Relaxed crystal structures

CoGeTe (P21/c), relaxed in r2SCAN+rVV10:
{"group": "P2_1/c", "cell": {"a": 6.231, "b": 6.132, "c": 6.257, "beta": 117.13}, "sites": [["Co", "4e", 0.2787, 0.0054, 0.2871], ["Ge", "4e", 0.3564, 0.3446, 0.1599], ["Te", "4e", 0.1576, 0.626, 0.3609]]}

NaGeTe2 (P2/m), relaxed in r2SCAN:
{"group": "P2/m", "cell": {"a": 7.605, "b": 4.146, "c": 8.868, "beta": 108.97}, "sites": [["Na", "1e", 0.5, 0.5, 0], ["Na", "1f", 0, 0.5, 0.5], ["Ge", "2m", 0.035, 0, 0.146], ["Te", "2n", 0.2644, 0.5, 0.2549], ["Te", "2m", 0.7597, 0, 0.2445]]}

NaGeTe2 (P2/c), relaxed in r2SCAN+rVV10:
{"group": "P2/c", "cell": {"a": 8.168, "b": 8.641, "c": 7.259, "beta": 93.04}, "sites": [["Na", "2e", 0, 0.6209, 0.25], ["Na", "2f", 0.5, 0.604, 0.25], ["Ge", "4g", 0.1511, 0.1208, 0.2676], ["Te", "4g", 0.2618, 0.1289, -0.0641], ["Te", "4g", 0.2444, 0.3703, 0.4227]]}

Co2Ge3Te3 (R-3), relaxed in r2SCAN+rVV10:
{"group": "R-3", "cell": {"a": 12.314, "c": 7.496}, "sites": [["Co", "3b", 0, 0, 0.5], ["Co", "9d", 0.5, 0, 0.5], ["Te", "18f", 0.1665, -0.0155, 0.3247], ["Ge", "18f", 0.0498, -0.2185, 0.0998]]}
